Relaxed structures: Im-3m Na(100) on Fm-3m NaI(100)

9 cells of Na(100) on 8 of NaI(100), with [010] along [001]; the film is strained by +1.7% and +1.7% in the plane and −1.7% along its normal. The learned potential PET-MAD placed the film on the substrate, for up to three pairs of terminations. DFT then relaxed up to 6 Å on each side of the interface, with the rest of the substrate held and the rest of the film rigid, and the same atoms of each slab alone.

The interface (I48Na102), relaxed in r2SCAN+rVV10:
150
Lattice="9.0239 9.0239 0 -9.0239 9.0239 0 0 0 43.2" pbc="T T F"
I -4.506 4.511 6.861
I 0.006 4.511 6.861
I -9.018 9.023 6.861
I -4.506 9.023 6.861
I 0.006 9.023 6.861
I 4.518 9.023 6.861
I -4.506 13.535 6.861
I 0.006 13.535 6.861
Na -2.249 2.256 7.034
Na -6.761 6.768 7.034
Na -2.249 6.768 7.034
Na 2.263 6.768 7.034
Na -6.761 11.28 7.034
Na -2.249 11.28 7.034
Na 2.263 11.28 7.034
Na -2.249 15.792 7.034
I -2.253 2.257 10.137
Na -4.5 4.517 10.071
Na 0.012 4.517 10.071
I -6.765 6.769 10.137
I -2.253 6.769 10.137
I 2.259 6.769 10.137
Na -9.012 9.028 10.071
Na -4.5 9.028 10.071
Na 0.012 9.028 10.071
Na 4.524 9.028 10.071
I -6.765 11.281 10.137
I -2.253 11.281 10.137
I 2.259 11.281 10.137
Na -4.5 13.54 10.071
Na 0.012 13.54 10.071
I -2.253 15.793 10.137
I 0 0 13.294
Na -2.256 2.256 13.294
Na 2.256 2.256 13.294
I -4.512 4.512 13.294
I 0 4.512 13.294
I 4.512 4.512 13.294
Na -6.768 6.768 13.294
Na -2.256 6.768 13.294
Na 2.256 6.768 13.294
Na 6.768 6.768 13.294
I -4.512 9.024 13.294
I 0 9.024 13.294
I 4.512 9.024 13.294
Na -2.256 11.28 13.294
Na 2.256 11.28 13.294
I 0 13.536 13.294
Na 0 0 16.484
I -2.256 2.256 16.484
I 2.256 2.256 16.484
Na -4.512 4.512 16.484
Na 0 4.512 16.484
Na 4.512 4.512 16.484
I -6.768 6.768 16.484
I -2.256 6.768 16.484
I 2.256 6.768 16.484
I 6.768 6.768 16.484
Na -4.512 9.024 16.484
Na 0 9.024 16.484
Na 4.512 9.024 16.484
I -2.256 11.28 16.484
I 2.256 11.28 16.484
Na 0 13.536 16.484
Na 2.259 11.282 19.638
Na -2.241 2.258 19.686
Na 2.259 2.258 19.718
I -4.509 4.515 19.66
I -0.001 4.518 19.67
I 4.519 4.519 19.67
Na -6.765 6.784 19.687
Na -2.253 6.771 19.706
Na 2.259 6.758 19.685
Na 6.771 6.771 19.707
I -4.505 9.023 19.671
I 0.002 9.026 19.66
I 4.515 9.026 19.661
I 9.023 9.023 19.672
Na -2.265 11.283 19.685
I 0.003 13.539 19.66
Na -0.008 4.526 22.832
Na 4.524 4.527 22.83
Na -4.498 9.017 22.833
Na 0.013 9.039 22.782
Na 4.504 9.036 22.784
Na 9.014 9.018 22.835
I 2.26 11.284 22.827
Na 0.014 13.528 22.782
Na 4.504 13.531 22.781
I -2.244 2.26 22.905
I 2.259 2.259 22.912
I -6.766 6.783 22.906
I -2.253 6.772 22.945
I 2.258 6.761 22.904
I 6.772 6.77 22.948
I -2.264 11.285 22.904
Na -0.918 2.272 26.095
Na 2.256 5.449 26.094
Na -6.769 8.141 26.086
Na -3.601 11.3 26.091
Na 2.262 11.295 26.074
Na -3.615 5.421 26.363
Na -0.899 8.14 26.368
Na 5.408 8.157 26.377
Na -0.913 14.465 26.352
Na 2.254 2.278 28.154
Na -0.642 5.17 28.321
Na 5.148 5.172 28.321
Na 2.255 8.341 28.275
Na -3.878 8.403 28.311
Na 8.393 8.404 28.319
Na -0.704 11.305 28.26
Na 5.212 11.303 28.278
Na 2.25 14.265 28.26
Na -0.757 2.276 30.336
Na -3.742 5.311 30.293
Na 2.253 5.288 30.338
Na -6.766 8.29 30.339
Na -0.779 8.274 30.292
Na 5.29 8.271 30.296
Na -3.756 11.298 30.332
Na 2.25 11.305 30.338
Na -0.774 14.331 30.292
Na 2.254 2.277 32.323
Na -0.754 5.285 32.323
Na 5.262 5.285 32.323
Na -3.762 8.293 32.323
Na 2.254 8.293 32.323
Na 8.27 8.293 32.323
Na -0.754 11.301 32.323
Na 5.262 11.301 32.323
Na 2.254 14.308 32.323
Na -0.766 2.262 34.37
Na -3.774 5.27 34.37
Na 2.242 5.27 34.37
Na -6.782 8.278 34.37
Na -0.766 8.278 34.37
Na 5.25 8.278 34.37
Na -3.774 11.286 34.37
Na 2.242 11.286 34.37
Na -0.766 14.294 34.37
Na 2.242 2.266 36.424
Na -0.766 5.274 36.424
Na 5.25 5.274 36.424
Na -3.774 8.282 36.424
Na 2.242 8.282 36.424
Na 8.258 8.282 36.424
Na -0.766 11.29 36.424
Na 5.25 11.29 36.424
Na 2.242 14.298 36.424

The strained slab of Im-3m Na(100) alone (Na54), relaxed in r2SCAN+rVV10:
54
Lattice="9.0239 9.0239 0 -9.0239 9.0239 0 0 0 24" pbc="T T F"
Na -0.765 2.276 6.881
Na -3.768 5.285 6.87
Na 2.239 5.271 6.884
Na -6.773 8.284 6.88
Na -0.759 8.293 6.877
Na 5.264 8.304 6.888
Na -3.776 11.291 6.882
Na 2.25 11.295 6.875
Na -0.749 14.3 6.872
Na 2.245 2.26 8.967
Na -0.775 5.288 8.975
Na 5.257 5.288 8.96
Na -3.771 8.286 8.974
Na 2.247 8.294 8.97
Na 8.268 8.289 8.969
Na -0.761 11.3 8.974
Na 5.251 11.308 8.975
Na 2.25 14.303 8.968
Na -0.756 2.275 10.98
Na -3.776 5.283 10.998
Na 2.248 5.274 10.977
Na -6.775 8.285 10.989
Na -0.758 8.289 10.992
Na 5.255 8.289 10.983
Na -3.773 11.304 10.986
Na 2.247 11.297 10.993
Na -0.759 14.309 10.987
Na 2.254 2.275 13.03
Na -0.754 5.283 13.03
Na 5.262 5.283 13.03
Na -3.762 8.291 13.03
Na 2.254 8.291 13.03
Na 8.27 8.291 13.03
Na -0.754 11.299 13.03
Na 5.262 11.299 13.03
Na 2.254 14.307 13.03
Na -0.766 2.26 15.076
Na -3.774 5.268 15.076
Na 2.242 5.268 15.076
Na -6.782 8.276 15.076
Na -0.766 8.276 15.076
Na 5.25 8.276 15.076
Na -3.774 11.284 15.076
Na 2.242 11.284 15.076
Na -0.766 14.292 15.076
Na 2.242 2.264 17.13
Na -0.766 5.272 17.13
Na 5.25 5.272 17.13
Na -3.774 8.28 17.13
Na 2.242 8.28 17.13
Na 8.258 8.28 17.13
Na -0.766 11.288 17.13
Na 5.25 11.288 17.13
Na 2.242 14.296 17.13
